Relaxed structures from a DFT study of interstitial Cl in Si (Fd-3m)

They can include metastable forms and reference structures, such as a clean host or a free molecule. Learned potentials proposed many of the starting structures, and made any amorphous part.

A periodic cell (ClSi216, net moment 1 μB), relaxed in HSE06:
217
Lattice="16.3327 0 0 0 0 16.3327 0 -16.3327 0" pbc="T T T"
Si 0.68 -15.651 0.686
Si 6.118 -15.653 0.689
Si 11.565 -15.649 0.694
Si 3.399 -12.934 0.68
Si 8.844 -12.929 0.686
Si 14.289 -12.925 0.695
Si 0.684 -10.222 0.674
Si 6.124 -10.211 0.677
Si 11.568 -10.204 0.684
Si 3.41 -7.497 0.664
Si 8.849 -7.486 0.677
Si 14.291 -7.485 0.682
Si 0.683 -4.768 0.676
Si 6.137 -4.772 0.663
Si 11.568 -4.764 0.68
Si 3.408 -2.043 0.679
Si 8.839 -2.046 0.692
Si 14.288 -2.042 0.686
Si 4.753 -14.292 2.046
Si 15.65 -14.294 2.05
Si 2.037 -11.581 2.046
Si 7.482 -11.569 2.044
Si 4.765 -8.853 2.038
Si 15.646 -8.88 2.014
Si 10.207 -8.845 2.043
Si 2.049 -6.141 2.02
Si 7.491 -6.126 2.038
Si 12.926 -6.123 2.039
Si 4.783 -3.409 2.02
Si 10.212 -3.401 2.044
Si 15.654 -3.408 2.037
Si 2.044 -0.683 2.04
Si 7.497 -0.677 2.034
Si 12.931 -0.68 2.049
Si 10.206 -14.286 2.05
Si 12.925 -11.566 2.05
Si 0.694 -7.545 3.343
Si 3.397 -15.655 3.407
Si 8.85 -15.653 3.406
Si 14.294 -15.657 3.412
Si 0.679 -12.941 3.415
Si 6.123 -12.936 3.401
Si 11.57 -12.93 3.411
Si 3.407 -10.222 3.397
Si 8.849 -10.21 3.402
Si 14.292 -10.213 3.408
Si 6.132 -7.494 3.396
Si 11.572 -7.486 3.402
Si 3.428 -4.784 3.367
Si 8.856 -4.769 3.401
Si 14.292 -4.769 3.394
Si 0.688 -2.052 3.395
Si 6.16 -2.053 3.369
Si 11.573 -2.043 3.407
Si 15.644 -6.218 4.667
Si 2.07 -3.428 4.718
Si 4.823 -0.679 4.702
Si 2.027 -14.309 4.789
Si 7.486 -14.291 4.762
Si 12.932 -14.294 4.772
Si 4.762 -11.581 4.763
Si 10.207 -11.569 4.766
Si 15.648 -11.578 4.772
Si 2.045 -8.865 4.753
Si 7.49 -8.851 4.763
Si 12.927 -8.849 4.763
Si 4.774 -6.134 4.755
Si 10.216 -6.124 4.765
Si 7.5 -3.406 4.759
Si 12.94 -3.4 4.77
Si 10.213 -0.679 4.768
Si 15.659 -0.696 4.764
Si 0.737 -4.924 5.96
Si 3.503 -2.075 6.022
Si 6.131 -15.656 6.119
Si 11.575 -15.655 6.134
Si 3.398 -12.939 6.129
Si 8.844 -12.932 6.121
Si 14.291 -12.942 6.141
Si 0.681 -10.214 6.122
Si 6.13 -10.221 6.118
Si 11.569 -10.206 6.122
Si 3.423 -7.514 6.11
Si 8.856 -7.489 6.12
Si 14.294 -7.493 6.117
Si 6.144 -4.778 6.114
Si 11.578 -4.76 6.126
Si 14.318 -2.059 6.134
Si 8.854 -2.043 6.125
Si 0.671 -15.685 6.156
Si 15.712 -3.619 7.274
Si 2.194 -0.702 7.361
Si 4.765 -14.297 7.484
Si 10.2 -14.286 7.486
Si 15.636 -14.3 7.53
Si 2.042 -11.571 7.486
Si 7.488 -11.57 7.485
Si 12.922 -11.562 7.489
Si 4.776 -8.864 7.481
Si 15.652 -8.852 7.48
Si 10.213 -8.841 7.486
Si 2.061 -6.161 7.464
Si 7.501 -6.13 7.483
Si 12.947 -6.113 7.485
Si 4.789 -3.416 7.472
Si 10.218 -3.398 7.488
Si 7.492 -0.68 7.483
Si 12.94 -0.663 7.512
Si 1.172 -2.536 8.38
Si 3.415 -15.672 8.844
Si 8.843 -15.647 8.848
Si 6.125 -12.931 8.844
Si 11.472 -12.836 8.838
Si 3.405 -10.211 8.845
Si 8.82 -10.175 8.841
Si 14.286 -10.203 8.846
Si 0.687 -7.496 8.838
Si 6.138 -7.497 8.836
Si 11.578 -7.477 8.842
Si 3.453 -4.817 8.826
Si 8.855 -4.761 8.845
Si 14.336 -4.755 8.83
Si 6.135 -2.047 8.841
Si 14.08 -15.435 8.906
Si 0.673 -12.919 8.852
Si 11.57 -2.027 8.853
Cl 15.782 -1.362 8.981
Si 2.044 -14.287 10.189
Si 7.482 -14.287 10.21
Si 4.766 -11.569 10.206
Si 15.643 -11.559 10.214
Si 10.149 -11.51 10.221
Si 2.044 -8.851 10.206
Si 7.48 -8.832 10.211
Si 12.928 -8.841 10.209
Si 4.794 -6.156 10.206
Si 10.221 -6.114 10.206
Si 15.658 -6.136 10.2
Si 2.131 -3.497 10.25
Si 7.492 -3.404 10.207
Si 12.962 -3.37 10.198
Si 4.78 -0.685 10.206
Si 10.201 -0.67 10.215
Si 12.766 -14.131 10.264
Si 15.181 -0.181 10.704
Si 6.127 -15.651 11.573
Si 11.525 -15.627 11.597
Si 3.404 -12.934 11.562
Si 8.826 -12.914 11.576
Si 14.27 -12.895 11.588
Si 0.679 -10.205 11.571
Si 6.119 -10.2 11.566
Si 11.559 -10.19 11.572
Si 3.398 -7.483 11.565
Si 8.851 -7.474 11.564
Si 14.292 -7.484 11.569
Si 0.662 -4.767 11.571
Si 6.127 -4.763 11.563
Si 11.594 -4.746 11.554
Si 3.414 -2.034 11.568
Si 8.845 -2.039 11.572
Si 0.723 -15.558 11.658
Si 14.166 -2.02 11.722
Si 4.76 -14.293 12.929
Si 2.038 -11.572 12.925
Si 7.47 -11.558 12.937
Si 12.916 -11.542 12.949
Si 4.757 -8.844 12.927
Si 10.203 -8.833 12.934
Si 15.651 -8.844 12.932
Si 2.035 -6.12 12.931
Si 7.486 -6.121 12.926
Si 12.934 -6.115 12.926
Si 4.766 -3.402 12.93
Si 10.213 -3.399 12.924
Si 15.649 -3.383 12.942
Si 2.041 -0.688 12.941
Si 7.485 -0.679 12.935
Si 10.173 -14.271 12.954
Si 15.632 -14.238 12.98
Si 12.827 -0.648 13.031
Si 3.403 -15.653 14.293
Si 8.826 -15.645 14.31
Si 14.278 -15.639 14.315
Si 0.678 -12.899 14.321
Si 6.114 -12.926 14.295
Si 11.561 -12.921 14.301
Si 3.4 -10.211 14.284
Si 8.844 -10.202 14.292
Si 14.287 -10.191 14.303
Si 0.679 -7.486 14.293
Si 6.126 -7.487 14.282
Si 11.569 -7.474 14.289
Si 3.402 -4.762 14.287
Si 8.851 -4.763 14.28
Si 14.29 -4.758 14.292
Si 0.679 -2.037 14.307
Si 6.126 -2.042 14.293
Si 11.507 -2.043 14.35
Si 2.039 -8.855 15.646
Si 4.767 -6.129 15.641
Si 10.206 -6.119 15.65
Si 7.494 -3.402 15.645
Si 2.036 -14.292 15.654
Si 7.469 -14.283 15.664
Si 12.92 -14.277 15.671
Si 4.755 -11.568 15.653
Si 10.201 -11.561 15.659
Si 15.642 -11.558 15.665
Si 7.483 -8.844 15.651
Si 12.923 -8.834 15.657
Si 15.65 -6.124 15.652
Si 2.045 -3.404 15.654
Si 12.924 -3.398 15.658
Si 4.765 -0.68 15.654
Si 10.175 -0.669 15.688
Si 15.646 -0.675 15.662

A periodic cell (ClSi216, charge +1), relaxed in HSE06:
217
Lattice="16.3327 0 0 0 0 16.3327 0 -16.3327 0" pbc="T T T"
Si 0.679 -15.651 0.687
Si 6.116 -15.652 0.689
Si 11.562 -15.648 0.696
Si 3.398 -12.934 0.679
Si 8.842 -12.928 0.686
Si 14.287 -12.923 0.697
Si 0.684 -10.225 0.673
Si 6.124 -10.211 0.676
Si 11.567 -10.202 0.685
Si 3.412 -7.499 0.662
Si 8.849 -7.486 0.676
Si 14.29 -7.484 0.682
Si 0.683 -4.769 0.676
Si 6.139 -4.773 0.661
Si 11.567 -4.764 0.679
Si 3.409 -2.044 0.679
Si 8.84 -2.046 0.691
Si 14.287 -2.041 0.686
Si 4.752 -14.292 2.045
Si 15.65 -14.293 2.05
Si 2.037 -11.583 2.045
Si 7.482 -11.569 2.043
Si 4.765 -8.854 2.036
Si 15.646 -8.882 2.012
Si 10.207 -8.844 2.042
Si 2.05 -6.144 2.016
Si 7.492 -6.127 2.036
Si 12.926 -6.123 2.038
Si 4.786 -3.411 2.016
Si 10.214 -3.402 2.045
Si 15.655 -3.408 2.035
Si 2.045 -0.684 2.038
Si 7.498 -0.676 2.033
Si 12.93 -0.679 2.049
Si 10.205 -14.285 2.052
Si 12.924 -11.565 2.051
Si 0.696 -7.548 3.339
Si 3.395 -15.656 3.407
Si 8.851 -15.653 3.408
Si 14.293 -15.656 3.411
Si 0.678 -12.943 3.416
Si 6.122 -12.936 3.399
Si 11.569 -12.93 3.411
Si 3.409 -10.224 3.394
Si 8.848 -10.21 3.4
Si 14.291 -10.214 3.408
Si 6.135 -7.496 3.392
Si 11.571 -7.486 3.401
Si 3.433 -4.789 3.36
Si 8.858 -4.77 3.399
Si 14.293 -4.769 3.393
Si 0.689 -2.053 3.392
Si 6.162 -2.056 3.367
Si 11.575 -2.042 3.409
Si 2.047 -8.868 4.749
Si 15.645 -6.222 4.662
Si 2.075 -3.433 4.706
Si 4.824 -0.68 4.699
Si 2.028 -14.31 4.79
Si 7.486 -14.291 4.761
Si 12.932 -14.294 4.771
Si 4.763 -11.582 4.761
Si 10.207 -11.569 4.765
Si 15.648 -11.579 4.773
Si 7.491 -8.852 4.761
Si 12.927 -8.849 4.762
Si 4.777 -6.137 4.751
Si 10.217 -6.125 4.763
Si 7.502 -3.406 4.756
Si 12.941 -3.402 4.77
Si 10.215 -0.68 4.769
Si 15.659 -0.697 4.759
Si 0.748 -4.935 5.949
Si 3.511 -2.084 6.014
Si 6.131 -15.658 6.118
Si 11.576 -15.652 6.135
Si 3.399 -12.939 6.128
Si 8.844 -12.932 6.12
Si 14.289 -12.942 6.142
Si 0.682 -10.215 6.12
Si 6.131 -10.223 6.116
Si 11.568 -10.206 6.121
Si 3.428 -7.52 6.104
Si 8.857 -7.49 6.118
Si 14.296 -7.493 6.116
Si 6.15 -4.783 6.108
Si 11.577 -4.761 6.126
Si 14.325 -2.058 6.134
Si 8.855 -2.043 6.124
Si 0.667 -15.691 6.157
Si 15.73 -3.629 7.269
Si 2.2 -0.713 7.358
Si 4.766 -14.297 7.482
Si 10.199 -14.286 7.487
Si 15.638 -14.299 7.536
Si 2.043 -11.569 7.484
Si 7.488 -11.571 7.484
Si 12.922 -11.562 7.49
Si 4.779 -8.866 7.479
Si 15.653 -8.853 7.479
Si 10.215 -8.841 7.485
Si 2.066 -6.172 7.458
Si 7.503 -6.132 7.481
Si 12.948 -6.113 7.483
Si 4.799 -3.42 7.466
Si 10.217 -3.399 7.487
Si 7.492 -0.681 7.481
Si 12.94 -0.664 7.519
Si 1.15 -2.514 8.409
Si 3.418 -15.675 8.846
Si 8.841 -15.646 8.848
Si 6.124 -12.931 8.844
Si 11.468 -12.832 8.839
Si 3.406 -10.211 8.844
Si 8.818 -10.173 8.84
Si 14.285 -10.201 8.847
Si 0.688 -7.498 8.836
Si 6.137 -7.495 8.833
Si 11.579 -7.475 8.842
Si 3.458 -4.823 8.814
Si 8.856 -4.762 8.844
Si 14.342 -4.756 8.831
Si 6.137 -2.048 8.839
Si 14.074 -15.425 8.924
Si 0.672 -12.913 8.851
Si 11.565 -2.025 8.853
Cl 15.765 -1.357 8.955
Si 2.042 -14.284 10.182
Si 7.482 -14.286 10.21
Si 4.766 -11.569 10.205
Si 15.642 -11.556 10.214
Si 10.145 -11.506 10.223
Si 2.044 -8.851 10.205
Si 7.479 -8.83 10.21
Si 12.927 -8.84 10.208
Si 4.792 -6.155 10.204
Si 10.222 -6.112 10.205
Si 15.657 -6.142 10.199
Si 2.136 -3.504 10.249
Si 7.493 -3.404 10.205
Si 12.963 -3.364 10.193
Si 4.785 -0.685 10.205
Si 10.198 -0.669 10.216
Si 12.754 -14.12 10.275
Si 15.215 -0.208 10.676
Si 6.129 -15.65 11.574
Si 11.512 -15.622 11.602
Si 3.405 -12.935 11.562
Si 8.822 -12.911 11.576
Si 14.264 -12.882 11.592
Si 0.678 -10.203 11.571
Si 6.118 -10.199 11.566
Si 11.555 -10.187 11.573
Si 3.396 -7.482 11.564
Si 8.851 -7.471 11.564
Si 14.29 -7.486 11.57
Si 0.656 -4.771 11.569
Si 6.126 -4.762 11.561
Si 11.596 -4.745 11.554
Si 3.417 -2.03 11.566
Si 8.844 -2.038 11.572
Si 0.721 -15.551 11.663
Si 14.165 -2.01 11.726
Si 4.761 -14.292 12.929
Si 2.037 -11.573 12.923
Si 7.468 -11.556 12.938
Si 4.756 -8.843 12.926
Si 10.2 -8.831 12.935
Si 15.65 -8.844 12.933
Si 2.036 -6.121 12.932
Si 7.485 -6.121 12.925
Si 12.934 -6.116 12.925
Si 4.766 -3.403 12.931
Si 10.213 -3.399 12.922
Si 15.652 -3.38 12.944
Si 2.039 -0.692 12.944
Si 7.485 -0.679 12.936
Si 10.166 -14.266 12.96
Si 15.62 -14.231 12.985
Si 12.91 -11.535 12.955
Si 12.821 -0.639 13.036
Si 3.404 -15.652 14.293
Si 8.822 -15.644 14.312
Si 14.272 -15.635 14.326
Si 0.677 -12.9 14.319
Si 6.113 -12.925 14.295
Si 11.557 -12.917 14.304
Si 3.399 -10.212 14.282
Si 8.842 -10.201 14.292
Si 14.285 -10.188 14.305
Si 0.678 -7.486 14.292
Si 6.126 -7.488 14.281
Si 11.567 -7.473 14.29
Si 3.402 -4.763 14.288
Si 8.851 -4.763 14.279
Si 14.288 -4.758 14.292
Si 0.678 -2.037 14.312
Si 6.126 -2.041 14.292
Si 11.505 -2.042 14.35
Si 2.039 -8.856 15.645
Si 4.768 -6.13 15.64
Si 10.205 -6.119 15.649
Si 7.495 -3.403 15.643
Si 2.035 -14.293 15.652
Si 7.467 -14.282 15.665
Si 12.914 -14.272 15.676
Si 4.754 -11.567 15.653
Si 10.198 -11.559 15.661
Si 15.639 -11.559 15.664
Si 7.482 -8.844 15.651
Si 12.922 -8.832 15.658
Si 15.65 -6.124 15.651
Si 2.047 -3.405 15.656
Si 12.924 -3.397 15.657
Si 4.765 -0.681 15.653
Si 10.174 -0.666 15.688
Si 15.645 -0.674 15.664
